Relaxed structures from a DFT study of a single Au adatom at a B step (with a triangular microfacet) of Au(111)

They can include metastable forms and reference structures, such as a clean host or a free molecule. Learned potentials proposed many of the starting structures, and made any amorphous part.

A clean slab (Au96), relaxed in r2SCAN+rVV10 with the first 48 atoms held:
96
Lattice="11.5985 0 0 0 13.6005 0 0 0 25.6" pbc="T T F"
Au 0 4.946 2
Au 2.9 4.946 2
Au 5.799 4.946 2
Au 8.699 4.946 2
Au 1.45 7.418 2.437
Au 4.349 7.418 2.437
Au 7.249 7.418 2.437
Au 10.149 7.418 2.437
Au 0 9.891 2.874
Au 2.9 9.891 2.874
Au 5.799 9.891 2.874
Au 8.699 9.891 2.874
Au 1.45 12.364 3.311
Au 4.349 12.364 3.311
Au 7.249 12.364 3.311
Au 10.149 12.364 3.311
Au 0 1.236 3.748
Au 2.9 1.236 3.748
Au 5.799 1.236 3.748
Au 8.699 1.236 3.748
Au 1.45 3.709 4.186
Au 4.349 3.709 4.186
Au 7.249 3.709 4.186
Au 10.149 3.709 4.186
Au 0 6.182 4.623
Au 2.9 6.182 4.623
Au 5.799 6.182 4.623
Au 8.699 6.182 4.623
Au 1.45 8.655 5.06
Au 4.349 8.655 5.06
Au 7.249 8.655 5.06
Au 10.149 8.655 5.06
Au 0 11.128 5.497
Au 2.9 11.128 5.497
Au 5.799 11.128 5.497
Au 8.699 11.128 5.497
Au 1.45 0 5.934
Au 4.349 0 5.934
Au 7.249 0 5.934
Au 10.149 0 5.934
Au 0 2.473 6.371
Au 2.9 2.473 6.371
Au 5.799 2.473 6.371
Au 8.699 2.473 6.371
Au 1.45 4.946 6.809
Au 4.349 4.946 6.809
Au 7.249 4.946 6.809
Au 10.149 4.946 6.809
Au 0 7.485 7.232
Au 2.9 7.485 7.232
Au 5.799 7.485 7.232
Au 8.699 7.485 7.232
Au 1.45 9.903 7.743
Au 4.349 9.903 7.743
Au 7.249 9.903 7.743
Au 10.149 9.903 7.743
Au 0 12.373 8.099
Au 2.9 12.373 8.099
Au 5.799 12.373 8.099
Au 8.699 12.373 8.099
Au 1.45 1.242 8.535
Au 4.349 1.242 8.535
Au 7.249 1.242 8.535
Au 10.149 1.242 8.535
Au 0 3.716 8.976
Au 2.9 3.716 8.976
Au 5.799 3.716 8.976
Au 8.699 3.716 8.976
Au 1.45 6.225 9.309
Au 4.349 6.225 9.309
Au 7.249 6.225 9.309
Au 10.149 6.225 9.309
Au 0 8.845 10.071
Au 2.9 8.845 10.071
Au 5.799 8.845 10.071
Au 8.699 8.845 10.071
Au 1.45 11.272 10.386
Au 4.349 11.272 10.386
Au 7.249 11.272 10.386
Au 10.149 11.272 10.386
Au 0 0.05 10.793
Au 2.9 0.05 10.793
Au 5.799 0.05 10.793
Au 8.699 0.05 10.793
Au 1.45 2.431 11.204
Au 4.349 2.431 11.204
Au 7.249 2.431 11.204
Au 10.149 2.431 11.204
Au 0 4.8 11.64
Au 2.9 4.8 11.64
Au 5.799 4.8 11.64
Au 8.699 4.8 11.64
Au 1.45 7.19 11.864
Au 4.349 7.19 11.864
Au 7.249 7.19 11.864
Au 10.149 7.19 11.864

A clean slab (Au96), relaxed in PBEsol with the first 48 atoms held:
96
Lattice="11.549 0 0 0 13.5424 0 0 0 25.4907" pbc="T T F"
Au 0 4.924 1.991
Au 2.887 4.924 1.991
Au 5.774 4.924 1.991
Au 8.662 4.924 1.991
Au 1.444 7.387 2.427
Au 4.331 7.387 2.427
Au 7.218 7.387 2.427
Au 10.105 7.387 2.427
Au 0 9.849 2.862
Au 2.887 9.849 2.862
Au 5.774 9.849 2.862
Au 8.662 9.849 2.862
Au 1.444 12.311 3.297
Au 4.331 12.311 3.297
Au 7.218 12.311 3.297
Au 10.105 12.311 3.297
Au 0 1.231 3.732
Au 2.887 1.231 3.732
Au 5.774 1.231 3.732
Au 8.662 1.231 3.732
Au 1.444 3.693 4.168
Au 4.331 3.693 4.168
Au 7.218 3.693 4.168
Au 10.105 3.693 4.168
Au 0 6.156 4.603
Au 2.887 6.156 4.603
Au 5.774 6.156 4.603
Au 8.662 6.156 4.603
Au 1.444 8.618 5.038
Au 4.331 8.618 5.038
Au 7.218 8.618 5.038
Au 10.105 8.618 5.038
Au 0 11.08 5.474
Au 2.887 11.08 5.474
Au 5.774 11.08 5.474
Au 8.662 11.08 5.474
Au 1.444 0 5.909
Au 4.331 0 5.909
Au 7.218 0 5.909
Au 10.105 0 5.909
Au 0 2.462 6.344
Au 2.887 2.462 6.344
Au 5.774 2.462 6.344
Au 8.662 2.462 6.344
Au 1.444 4.924 6.779
Au 4.331 4.924 6.779
Au 7.218 4.924 6.779
Au 10.105 4.924 6.779
Au 0 7.436 7.202
Au 2.887 7.436 7.202
Au 5.774 7.436 7.202
Au 8.662 7.436 7.202
Au 1.444 9.843 7.698
Au 4.331 9.843 7.698
Au 7.218 9.843 7.698
Au 10.105 9.843 7.698
Au 0 12.305 8.057
Au 2.887 12.305 8.057
Au 5.774 12.305 8.057
Au 8.662 12.305 8.057
Au 1.444 1.223 8.49
Au 4.331 1.223 8.49
Au 7.218 1.223 8.49
Au 10.105 1.223 8.49
Au 0 3.687 8.928
Au 2.887 3.687 8.928
Au 5.774 3.687 8.928
Au 8.662 3.687 8.928
Au 1.444 6.182 9.28
Au 4.331 6.182 9.28
Au 7.218 6.182 9.28
Au 10.105 6.182 9.28
Au 0 8.762 10.005
Au 2.887 8.762 10.005
Au 5.774 8.762 10.005
Au 8.662 8.762 10.005
Au 1.444 11.186 10.306
Au 4.331 11.186 10.306
Au 7.218 11.186 10.306
Au 10.105 11.186 10.306
Au 0 0.02 10.712
Au 2.887 0.02 10.712
Au 5.774 0.02 10.712
Au 8.662 0.02 10.712
Au 1.444 2.398 11.125
Au 4.331 2.398 11.125
Au 7.218 2.398 11.125
Au 10.105 2.398 11.125
Au 0 4.764 11.557
Au 2.887 4.764 11.557
Au 5.774 4.764 11.557
Au 8.662 4.764 11.557
Au 1.444 7.142 11.822
Au 4.331 7.142 11.822
Au 7.218 7.142 11.822
Au 10.105 7.142 11.822

A clean slab (Au96), relaxed in RPBE with the first 48 atoms held:
96
Lattice="11.8743 0 0 0 13.9239 0 0 0 26.2088" pbc="T T F"
Au 0 5.063 2.048
Au 2.969 5.063 2.048
Au 5.937 5.063 2.048
Au 8.906 5.063 2.048
Au 1.484 7.595 2.495
Au 4.453 7.595 2.495
Au 7.421 7.595 2.495
Au 10.39 7.595 2.495
Au 0 10.127 2.943
Au 2.969 10.127 2.943
Au 5.937 10.127 2.943
Au 8.906 10.127 2.943
Au 1.484 12.658 3.39
Au 4.453 12.658 3.39
Au 7.421 12.658 3.39
Au 10.39 12.658 3.39
Au 0 1.266 3.838
Au 2.969 1.266 3.838
Au 5.937 1.266 3.838
Au 8.906 1.266 3.838
Au 1.484 3.797 4.285
Au 4.453 3.797 4.285
Au 7.421 3.797 4.285
Au 10.39 3.797 4.285
Au 0 6.329 4.733
Au 2.969 6.329 4.733
Au 5.937 6.329 4.733
Au 8.906 6.329 4.733
Au 1.484 8.861 5.18
Au 4.453 8.861 5.18
Au 7.421 8.861 5.18
Au 10.39 8.861 5.18
Au 0 11.392 5.628
Au 2.969 11.392 5.628
Au 5.937 11.392 5.628
Au 8.906 11.392 5.628
Au 1.484 0 6.075
Au 4.453 0 6.075
Au 7.421 0 6.075
Au 10.39 0 6.075
Au 0 2.532 6.523
Au 2.969 2.532 6.523
Au 5.937 2.532 6.523
Au 8.906 2.532 6.523
Au 1.484 5.063 6.97
Au 4.453 5.063 6.97
Au 7.421 5.063 6.97
Au 10.39 5.063 6.97
Au 0 7.664 7.396
Au 2.969 7.664 7.396
Au 5.937 7.664 7.396
Au 8.906 7.664 7.396
Au 1.484 10.128 7.935
Au 4.453 10.128 7.935
Au 7.421 10.128 7.935
Au 10.39 10.128 7.935
Au 0 12.667 8.28
Au 2.969 12.667 8.28
Au 5.937 12.667 8.28
Au 8.906 12.667 8.28
Au 1.484 1.276 8.732
Au 4.453 1.276 8.732
Au 7.421 1.276 8.732
Au 10.39 1.276 8.732
Au 0 3.807 9.193
Au 2.969 3.807 9.193
Au 5.937 3.807 9.193
Au 8.906 3.807 9.193
Au 1.484 6.374 9.519
Au 4.453 6.374 9.519
Au 7.421 6.374 9.519
Au 10.39 6.374 9.519
Au 0 9.05 10.355
Au 2.969 9.05 10.355
Au 5.937 9.05 10.355
Au 8.906 9.05 10.355
Au 1.484 11.536 10.615
Au 4.453 11.536 10.615
Au 7.421 11.536 10.615
Au 10.39 11.536 10.615
Au 0 0.04 11.042
Au 2.969 0.04 11.042
Au 5.937 0.04 11.042
Au 8.906 0.04 11.042
Au 1.484 2.466 11.476
Au 4.453 2.466 11.476
Au 7.421 2.466 11.476
Au 10.39 2.466 11.476
Au 0 4.87 11.952
Au 2.969 4.87 11.952
Au 5.937 4.87 11.952
Au 8.906 4.87 11.952
Au 1.484 7.306 12.149
Au 4.453 7.306 12.149
Au 7.421 7.306 12.149
Au 10.39 7.306 12.149
